Relaxed structures: F-43m ZnTe(100) on C2/m GaTe(20-1)

8 cells of ZnTe(100) on 3 of GaTe(20-1), with [001] along [010]; the film is strained by +0.4% and −2.7% in the plane and +1.4% along its normal. The learned potential PET-MAD placed the film on the substrate, for up to three pairs of terminations. DFT then relaxed up to 6 Å on each side of the interface, with the rest of the substrate held and the rest of the film rigid, and the same atoms of each slab alone.

The interface (54 Ga, 102 Te and 48 Zn atoms), relaxed in r2SCAN+rVV10:
204
Lattice="-12.2137 0 0 -6.1069 -11.8419 0 0 0 53.76" pbc="T T F"
Te -10.179 -2.716 7.231
Te -6.107 -2.716 7.231
Te -2.036 -2.716 7.231
Te -14.253 -10.886 7.956
Te -10.182 -10.886 7.956
Te -6.111 -10.886 7.956
Te -12.216 -6.365 8.059
Te -8.144 -6.365 8.059
Te -4.073 -6.365 8.059
Ga -12.217 -1.634 8.582
Ga -8.146 -1.634 8.582
Ga -4.075 -1.634 8.582
Ga -14.256 -4.822 8.845
Ga -10.184 -4.822 8.845
Ga -6.113 -4.822 8.845
Ga -16.29 -10.267 9.583
Ga -12.219 -10.267 9.583
Ga -8.148 -10.267 9.583
Ga -16.285 -7.938 10.252
Ga -12.214 -7.938 10.252
Ga -8.143 -7.938 10.252
Ga -12.212 -1.551 10.997
Ga -8.141 -1.551 10.997
Ga -4.07 -1.551 10.997
Ga -14.25 -4.721 11.261
Ga -10.179 -4.721 11.261
Ga -6.107 -4.721 11.261
Te -10.178 -0.006 11.765
Te -6.107 -0.006 11.765
Te -2.036 -0.006 11.765
Te -14.249 -7.308 11.882
Te -10.178 -7.308 11.882
Te -6.107 -7.308 11.882
Te -12.214 -3.644 12.616
Te -8.143 -3.644 12.616
Te -4.071 -3.644 12.616
Te -14.249 -9.995 14.769
Te -10.178 -9.995 14.769
Te -6.107 -9.995 14.769
Te -12.214 -6.331 15.503
Te -8.143 -6.331 15.503
Te -4.071 -6.331 15.503
Te -10.178 -1.791 15.62
Te -6.107 -1.791 15.62
Te -2.036 -1.791 15.62
Ga -16.285 -8.925 16.112
Ga -12.214 -8.925 16.112
Ga -8.143 -8.925 16.112
Ga -12.214 -0.243 16.395
Ga -8.143 -0.243 16.395
Ga -4.071 -0.243 16.395
Ga -14.249 -5.716 17.134
Ga -10.178 -5.716 17.134
Ga -6.107 -5.716 17.134
Ga -10.178 -3.376 17.793
Ga -6.107 -3.376 17.793
Ga -2.036 -3.376 17.793
Ga -16.285 -8.85 18.532
Ga -12.214 -8.85 18.532
Ga -8.143 -8.85 18.532
Ga -12.214 -0.168 18.815
Ga -8.142 -0.168 18.815
Ga -4.071 -0.168 18.815
Te -14.249 -7.301 19.307
Te -10.178 -7.301 19.307
Te -6.107 -7.301 19.307
Te -12.214 -2.761 19.424
Te -8.143 -2.761 19.424
Te -4.071 -2.761 19.424
Te -16.285 -10.939 20.158
Te -12.214 -10.939 20.158
Te -8.143 -10.939 20.158
Te -12.214 -5.449 22.312
Te -8.143 -5.449 22.312
Te -4.071 -5.449 22.312
Te -10.178 -1.785 23.045
Te -6.107 -1.785 23.045
Te -2.036 -1.785 23.045
Te -14.251 -9.103 23.118
Te -10.202 -9.113 23.144
Te -6.086 -9.133 23.121
Ga -10.178 -4.374 23.649
Ga -14.252 -4.367 23.653
Ga -6.104 -4.372 23.662
Ga -12.23 -7.556 23.902
Ga -8.133 -7.594 23.85
Ga -4.07 -7.564 23.896
Ga -12.209 -1.185 24.682
Ga -8.142 -1.179 24.668
Ga -4.078 -1.175 24.679
Ga -14.259 -10.68 25.301
Ga -10.187 -10.683 25.337
Ga -6.096 -10.691 25.328
Ga -6.104 -4.29 26.084
Ga -14.256 -4.227 26.07
Ga -10.18 -4.234 26.067
Ga -8.079 -7.568 26.249
Ga -12.28 -7.538 26.328
Ga -4.083 -7.49 26.314
Te -12.209 -2.722 26.896
Te -8.136 -2.731 26.863
Te -4.088 -2.723 26.888
Te -16.27 -10.074 26.951
Te -12.242 -10.105 26.962
Te -8.138 -10.116 26.967
Te -10.137 -6.475 27.524
Te -6.138 -6.441 27.636
Te -14.276 -6.341 27.647
Zn -9.639 -6.532 30.334
Zn -15.528 -6.495 30.594
Zn -3.433 -0.621 30.741
Zn -9.56 -0.625 30.799
Te -17.408 -10.763 30.89
Te -11.271 -10.764 30.899
Te -7.866 -8.175 30.887
Te -5.084 -4.822 30.922
Te -7.812 -2.319 30.923
Te -1.69 -2.313 30.86
Te -13.917 -8.304 30.985
Te -11.301 -4.823 30.997
Zn -15.693 -9.522 32.542
Zn -9.542 -9.475 32.499
Zn -12.591 -6.56 32.532
Zn -6.493 -6.519 32.46
Zn -9.538 -3.589 32.548
Zn -3.388 -3.555 32.525
Zn -6.482 -0.618 32.507
Zn -0.395 -0.619 32.489
Te -14.133 -11.002 34.073
Te -8.03 -10.987 34.054
Te -11.053 -8.016 34.08
Te -4.975 -7.991 34.058
Te -14.126 -5.074 34.079
Te -8.01 -5.077 34.069
Te -11.069 -2.073 34.07
Te -4.944 -2.085 34.066
Zn -12.597 -9.498 35.606
Zn -6.49 -9.498 35.606
Zn -9.543 -6.538 35.606
Zn -3.436 -6.538 35.606
Zn -12.597 -3.577 35.606
Zn -6.49 -3.577 35.606
Zn -9.543 -0.617 35.606
Zn -3.436 -0.617 35.606
Te -17.177 -10.978 37.15
Te -11.07 -10.978 37.15
Te -14.123 -8.018 37.15
Te -8.016 -8.018 37.15
Te -11.07 -5.057 37.15
Te -4.963 -5.057 37.15
Te -8.016 -2.097 37.15
Te -1.91 -2.097 37.15
Zn -15.65 -9.498 38.693
Zn -9.543 -9.498 38.693
Zn -12.597 -6.538 38.693
Zn -6.49 -6.538 38.693
Zn -9.543 -3.577 38.693
Zn -3.436 -3.577 38.693
Zn -6.49 -0.617 38.693
Zn -0.383 -0.617 38.693
Te -14.123 -10.978 40.236
Te -8.016 -10.978 40.236
Te -11.07 -8.018 40.236
Te -4.963 -8.018 40.236
Te -14.123 -5.057 40.236
Te -8.016 -5.057 40.236
Te -11.07 -2.097 40.236
Te -4.963 -2.097 40.236
Zn -12.597 -9.498 41.779
Zn -6.49 -9.498 41.779
Zn -9.543 -6.538 41.779
Zn -3.436 -6.538 41.779
Zn -12.597 -3.577 41.779
Zn -6.49 -3.577 41.779
Zn -9.543 -0.617 41.779
Zn -3.436 -0.617 41.779
Te -17.187 -10.967 43.323
Te -11.08 -10.967 43.323
Te -14.113 -8.03 43.323
Te -8.006 -8.03 43.323
Te -11.08 -5.047 43.323
Te -4.973 -5.047 43.323
Te -8.006 -2.109 43.323
Te -1.899 -2.109 43.323
Zn -15.652 -9.498 44.881
Zn -9.545 -9.498 44.881
Zn -12.598 -6.537 44.878
Zn -6.491 -6.537 44.878
Zn -9.545 -3.577 44.881
Zn -3.439 -3.577 44.881
Zn -6.491 -0.616 44.878
Zn -0.384 -0.616 44.878
Te -14.33 -11.191 46.492
Te -8.223 -11.191 46.492
Zn -12.603 -9.487 46.541
Zn -6.496 -9.487 46.541
Te -10.858 -7.8 46.491
Te -4.751 -7.8 46.491
Te -14.33 -5.27 46.492
Te -8.223 -5.27 46.492
Zn -12.603 -3.566 46.541
Zn -6.496 -3.566 46.541
Te -10.858 -1.879 46.491
Te -4.751 -1.879 46.491

The strained slab of F-43m ZnTe(100) alone (48 Te and 48 Zn atoms), relaxed in r2SCAN+rVV10:
96
Lattice="-12.2137 0 0 -6.1069 -11.8419 0 0 0 28.8" pbc="T T F"
Te -17.391 -10.76 6.606
Te -11.285 -10.759 6.606
Te -13.92 -8.233 6.601
Te -7.812 -8.234 6.601
Zn -9.55 -6.537 6.558
Zn -3.443 -6.536 6.557
Te -11.286 -4.838 6.606
Te -5.178 -4.838 6.605
Te -7.814 -2.313 6.601
Te -1.706 -2.313 6.6
Zn -9.55 -0.616 6.557
Zn -3.443 -0.616 6.557
Zn -15.651 -9.5 8.212
Zn -9.544 -9.5 8.212
Zn -12.6 -6.54 8.207
Zn -6.494 -6.54 8.207
Zn -9.545 -3.579 8.212
Zn -3.437 -3.579 8.212
Zn -6.494 -0.619 8.207
Zn -0.387 -0.619 8.207
Te -14.136 -10.992 9.772
Te -8.028 -10.993 9.772
Te -11.063 -8.008 9.772
Te -4.956 -8.008 9.772
Te -14.135 -5.072 9.772
Te -8.029 -5.071 9.772
Te -11.063 -2.086 9.771
Te -4.956 -2.086 9.772
Zn -12.6 -9.5 11.309
Zn -6.493 -9.5 11.309
Zn -9.546 -6.54 11.309
Zn -3.44 -6.54 11.309
Zn -12.6 -3.579 11.309
Zn -6.493 -3.579 11.309
Zn -9.546 -0.619 11.309
Zn -3.44 -0.619 11.309
Te -17.18 -10.98 12.852
Te -11.073 -10.98 12.852
Te -14.127 -8.02 12.852
Te -8.02 -8.02 12.852
Te -11.073 -5.059 12.852
Te -4.966 -5.059 12.852
Te -8.02 -2.099 12.852
Te -1.913 -2.099 12.852
Zn -15.653 -9.5 14.395
Zn -9.546 -9.5 14.395
Zn -12.6 -6.54 14.395
Zn -6.493 -6.54 14.395
Zn -9.546 -3.579 14.395
Zn -3.44 -3.579 14.395
Zn -6.493 -0.619 14.395
Zn -0.386 -0.619 14.395
Te -14.127 -10.98 15.938
Te -8.02 -10.98 15.938
Te -11.073 -8.02 15.938
Te -4.966 -8.02 15.938
Te -14.127 -5.059 15.938
Te -8.02 -5.059 15.938
Te -11.073 -2.099 15.938
Te -4.966 -2.099 15.938
Zn -12.6 -9.5 17.482
Zn -6.493 -9.5 17.482
Zn -9.546 -6.54 17.482
Zn -3.44 -6.54 17.482
Zn -12.6 -3.579 17.482
Zn -6.493 -3.579 17.482
Zn -9.546 -0.619 17.482
Zn -3.44 -0.619 17.482
Te -17.19 -10.969 19.025
Te -11.083 -10.969 19.025
Te -14.116 -8.032 19.025
Te -8.009 -8.032 19.025
Te -11.083 -5.048 19.025
Te -4.977 -5.048 19.025
Te -8.009 -2.111 19.025
Te -1.902 -2.111 19.025
Zn -15.656 -9.5 20.583
Zn -9.549 -9.5 20.583
Zn -12.601 -6.539 20.581
Zn -6.494 -6.539 20.581
Zn -9.549 -3.579 20.583
Zn -3.442 -3.579 20.583
Zn -6.494 -0.618 20.581
Zn -0.387 -0.618 20.581
Te -14.334 -11.192 22.194
Te -8.227 -11.192 22.194
Zn -12.606 -9.489 22.243
Zn -6.499 -9.489 22.243
Te -10.862 -7.802 22.193
Te -4.755 -7.802 22.193
Te -14.334 -5.271 22.194
Te -8.227 -5.271 22.194
Zn -12.606 -3.568 22.243
Zn -6.499 -3.568 22.243
Te -10.862 -1.881 22.193
Te -4.755 -1.881 22.193

The interface (54 Ga, 102 Te and 48 Zn atoms), relaxed in r2SCAN+rVV10:
204
Lattice="-12.2137 0 0 -6.1069 -11.8419 0 0 0 56" pbc="T T F"
Te -10.179 -2.716 6.834
Te -6.107 -2.716 6.834
Te -2.036 -2.716 6.834
Te -14.253 -10.886 7.558
Te -10.182 -10.886 7.558
Te -6.111 -10.886 7.558
Te -12.216 -6.365 7.662
Te -8.144 -6.365 7.662
Te -4.073 -6.365 7.662
Ga -12.217 -1.634 8.185
Ga -8.146 -1.634 8.185
Ga -4.075 -1.634 8.185
Ga -14.256 -4.822 8.447
Ga -10.184 -4.822 8.447
Ga -6.113 -4.822 8.447
Ga -16.29 -10.267 9.185
Ga -12.219 -10.267 9.185
Ga -8.148 -10.267 9.185
Ga -16.285 -7.938 9.854
Ga -12.214 -7.938 9.854
Ga -8.143 -7.938 9.854
Ga -12.212 -1.551 10.6
Ga -8.141 -1.551 10.6
Ga -4.07 -1.551 10.6
Ga -14.25 -4.721 10.863
Ga -10.179 -4.721 10.863
Ga -6.107 -4.721 10.863
Te -10.178 -0.006 11.367
Te -6.107 -0.006 11.367
Te -2.036 -0.006 11.367
Te -14.249 -7.308 11.485
Te -10.178 -7.308 11.485
Te -6.107 -7.308 11.485
Te -12.214 -3.644 12.218
Te -8.143 -3.644 12.218
Te -4.071 -3.644 12.218
Te -14.249 -9.995 14.372
Te -10.178 -9.995 14.372
Te -6.107 -9.995 14.372
Te -12.214 -6.331 15.105
Te -8.143 -6.331 15.105
Te -4.071 -6.331 15.105
Te -10.178 -1.791 15.223
Te -6.107 -1.791 15.223
Te -2.036 -1.791 15.223
Ga -16.285 -8.925 15.715
Ga -12.214 -8.925 15.715
Ga -8.143 -8.925 15.715
Ga -12.214 -0.243 15.997
Ga -8.143 -0.243 15.997
Ga -4.071 -0.243 15.997
Ga -14.249 -5.716 16.736
Ga -10.178 -5.716 16.736
Ga -6.107 -5.716 16.736
Ga -10.178 -3.376 17.396
Ga -6.107 -3.376 17.396
Ga -2.036 -3.376 17.396
Ga -16.285 -8.85 18.135
Ga -12.214 -8.85 18.135
Ga -8.143 -8.85 18.135
Ga -12.214 -0.168 18.417
Ga -8.142 -0.168 18.417
Ga -4.071 -0.168 18.417
Te -14.249 -7.301 18.909
Te -10.178 -7.301 18.909
Te -6.107 -7.301 18.909
Te -12.214 -2.761 19.027
Te -8.143 -2.761 19.027
Te -4.071 -2.761 19.027
Te -16.285 -10.939 19.76
Te -12.214 -10.939 19.76
Te -8.143 -10.939 19.76
Te -12.214 -5.449 21.914
Te -8.143 -5.449 21.914
Te -4.071 -5.449 21.914
Te -10.178 -1.785 22.647
Te -6.107 -1.785 22.647
Te -2.036 -1.785 22.647
Te -10.182 -9.06 22.727
Te -6.105 -9.065 22.749
Te -14.248 -9.072 22.762
Ga -14.249 -4.373 23.259
Ga -10.179 -4.377 23.259
Ga -6.107 -4.377 23.26
Ga -12.213 -7.531 23.541
Ga -8.146 -7.533 23.54
Ga -4.07 -7.532 23.541
Ga -12.21 -1.167 24.268
Ga -8.143 -1.155 24.255
Ga -4.075 -1.173 24.271
Ga -14.255 -10.664 24.929
Ga -10.193 -10.667 24.873
Ga -6.093 -10.668 24.904
Ga -14.25 -4.281 25.682
Ga -10.183 -4.298 25.684
Ga -6.104 -4.292 25.685
Ga -12.212 -7.473 25.965
Ga -8.148 -7.481 25.966
Ga -4.074 -7.475 25.962
Te -8.147 -2.73 26.417
Te -12.199 -10.078 26.539
Te -8.157 -10.094 26.499
Te -12.208 -2.731 26.454
Te -4.076 -2.734 26.466
Te -16.291 -10.071 26.567
Te -14.254 -6.382 27.297
Te -10.178 -6.393 27.322
Te -6.108 -6.399 27.31
Te -13.894 -9.213 30.08
Te -7.736 -9.123 30.104
Te -13.87 -3.27 30.064
Te -7.743 -3.322 30.107
Zn -15.007 -10.276 32.033
Zn -8.864 -10.235 32.023
Zn -12.767 -8.107 32.007
Zn -8.892 -4.358 32.05
Zn -2.78 -4.344 32.009
Zn -12.76 -2.176 32.004
Zn -6.654 -2.199 32.039
Zn -6.633 -8.066 32.063
Te -10.827 -9.183 33.428
Te -10.832 -3.257 33.437
Te -4.703 -3.261 33.444
Te -16.922 -9.182 33.457
Te -13.874 -6.224 33.467
Te -7.772 -6.217 33.517
Te -7.77 -0.31 33.479
Te -1.659 -0.295 33.466
Zn -12.326 -10.674 35.013
Zn -6.222 -10.675 35.019
Zn -15.415 -7.689 35.02
Zn -9.328 -7.707 35.023
Zn -12.328 -4.753 35.014
Zn -6.209 -4.74 35.025
Zn -9.32 -1.778 35.018
Zn -3.202 -1.767 35.016
Te -13.874 -9.184 36.557
Te -7.768 -9.184 36.557
Te -10.821 -6.223 36.557
Te -4.714 -6.223 36.557
Te -13.874 -3.263 36.557
Te -7.768 -3.263 36.557
Te -10.821 -0.302 36.557
Te -4.714 -0.302 36.557
Zn -15.401 -10.664 38.1
Zn -9.294 -10.664 38.1
Zn -12.348 -7.703 38.1
Zn -6.241 -7.703 38.1
Zn -9.294 -4.743 38.1
Zn -3.188 -4.743 38.1
Zn -12.348 -1.783 38.1
Zn -6.241 -1.783 38.1
Te -16.928 -9.184 39.643
Te -10.821 -9.184 39.643
Te -13.874 -6.223 39.643
Te -7.768 -6.223 39.643
Te -10.821 -3.263 39.643
Te -4.714 -3.263 39.643
Te -7.768 -0.302 39.643
Te -1.661 -0.302 39.643
Zn -12.348 -10.664 41.187
Zn -6.241 -10.664 41.187
Zn -15.401 -7.703 41.187
Zn -9.294 -7.703 41.187
Zn -12.348 -4.743 41.187
Zn -6.241 -4.743 41.187
Zn -9.294 -1.783 41.187
Zn -3.187 -1.783 41.187
Te -13.874 -9.184 42.73
Te -7.768 -9.184 42.73
Te -10.821 -6.223 42.73
Te -4.714 -6.223 42.73
Te -13.874 -3.263 42.73
Te -7.768 -3.263 42.73
Te -10.821 -0.302 42.73
Te -4.714 -0.302 42.73
Zn -15.382 -10.655 44.262
Zn -9.275 -10.655 44.262
Zn -12.37 -7.71 44.263
Zn -6.263 -7.71 44.263
Zn -9.275 -4.734 44.262
Zn -3.168 -4.734 44.262
Zn -12.37 -1.789 44.263
Zn -6.263 -1.789 44.263
Te -16.924 -9.181 45.802
Te -10.817 -9.181 45.802
Te -13.874 -6.218 45.841
Te -7.767 -6.218 45.841
Te -10.817 -3.26 45.802
Te -4.711 -3.26 45.802
Te -7.767 -0.297 45.841
Te -1.66 -0.297 45.841
Zn -11.941 -11.053 47.241
Zn -5.834 -11.053 47.241
Zn -15.802 -7.302 47.241
Zn -9.695 -7.302 47.241
Zn -11.941 -5.132 47.241
Zn -5.834 -5.132 47.241
Zn -9.695 -1.381 47.241
Zn -3.588 -1.381 47.241
Te -10.827 -6.231 49.179
Te -4.72 -6.231 49.179
Te -10.827 -0.31 49.179
Te -4.72 -0.31 49.179

The strained slab of F-43m ZnTe(100) alone (48 Te and 48 Zn atoms), relaxed in r2SCAN+rVV10:
96
Lattice="-12.2137 0 0 -6.1069 -11.8419 0 0 0 33.6" pbc="T T F"
Te -13.879 -9.18 7.247
Te -7.772 -9.18 7.248
Te -13.879 -3.26 7.247
Te -7.771 -3.261 7.247
Zn -14.996 -10.262 9.184
Zn -8.889 -10.262 9.184
Zn -12.76 -8.1 9.184
Zn -6.652 -8.101 9.184
Zn -8.889 -4.341 9.184
Zn -2.782 -4.341 9.184
Zn -12.76 -2.18 9.184
Zn -6.653 -2.179 9.184
Te -16.931 -9.182 10.603
Te -10.825 -9.182 10.603
Te -13.878 -6.221 10.641
Te -7.771 -6.221 10.641
Te -10.825 -3.261 10.603
Te -4.718 -3.261 10.603
Te -7.771 -0.3 10.64
Te -1.664 -0.3 10.641
Zn -12.329 -10.671 12.177
Zn -6.221 -10.671 12.177
Zn -15.425 -7.694 12.177
Zn -9.319 -7.695 12.177
Zn -12.328 -4.75 12.177
Zn -6.221 -4.75 12.177
Zn -9.318 -1.773 12.177
Zn -3.211 -1.774 12.177
Te -13.877 -9.183 13.714
Te -7.77 -9.183 13.714
Te -10.823 -6.222 13.714
Te -4.716 -6.222 13.714
Te -13.876 -3.262 13.714
Te -7.77 -3.262 13.714
Te -10.823 -0.301 13.714
Te -4.716 -0.301 13.714
Zn -15.403 -10.663 15.257
Zn -9.296 -10.663 15.257
Zn -12.35 -7.702 15.257
Zn -6.243 -7.702 15.257
Zn -9.296 -4.742 15.257
Zn -3.189 -4.742 15.257
Zn -12.35 -1.782 15.257
Zn -6.243 -1.782 15.257
Te -16.93 -9.183 16.8
Te -10.823 -9.183 16.8
Te -13.877 -6.222 16.8
Te -7.77 -6.222 16.8
Te -10.823 -3.262 16.8
Te -4.716 -3.262 16.8
Te -7.77 -0.301 16.8
Te -1.663 -0.301 16.8
Zn -12.35 -10.663 18.344
Zn -6.243 -10.663 18.344
Zn -15.403 -7.702 18.344
Zn -9.296 -7.702 18.344
Zn -12.35 -4.742 18.344
Zn -6.243 -4.742 18.344
Zn -9.296 -1.782 18.344
Zn -3.189 -1.782 18.344
Te -13.877 -9.183 19.887
Te -7.77 -9.183 19.887
Te -10.823 -6.222 19.887
Te -4.716 -6.222 19.887
Te -13.876 -3.262 19.887
Te -7.77 -3.262 19.887
Te -10.823 -0.301 19.887
Te -4.716 -0.301 19.887
Zn -15.384 -10.654 21.419
Zn -9.277 -10.654 21.419
Zn -12.372 -7.709 21.421
Zn -6.265 -7.709 21.421
Zn -9.277 -4.733 21.419
Zn -3.17 -4.733 21.419
Zn -12.372 -1.788 21.421
Zn -6.265 -1.788 21.421
Te -16.926 -9.18 22.959
Te -10.819 -9.18 22.959
Te -13.876 -6.217 22.998
Te -7.769 -6.217 22.998
Te -10.819 -3.259 22.959
Te -4.713 -3.259 22.959
Te -7.769 -0.296 22.998
Te -1.662 -0.296 22.998
Zn -11.943 -11.052 24.399
Zn -5.836 -11.052 24.399
Zn -15.804 -7.301 24.398
Zn -9.697 -7.301 24.398
Zn -11.943 -5.131 24.399
Zn -5.836 -5.131 24.399
Zn -9.697 -1.38 24.398
Zn -3.59 -1.38 24.398
Te -10.829 -6.23 26.336
Te -4.722 -6.23 26.336
Te -10.829 -0.309 26.336
Te -4.722 -0.309 26.336
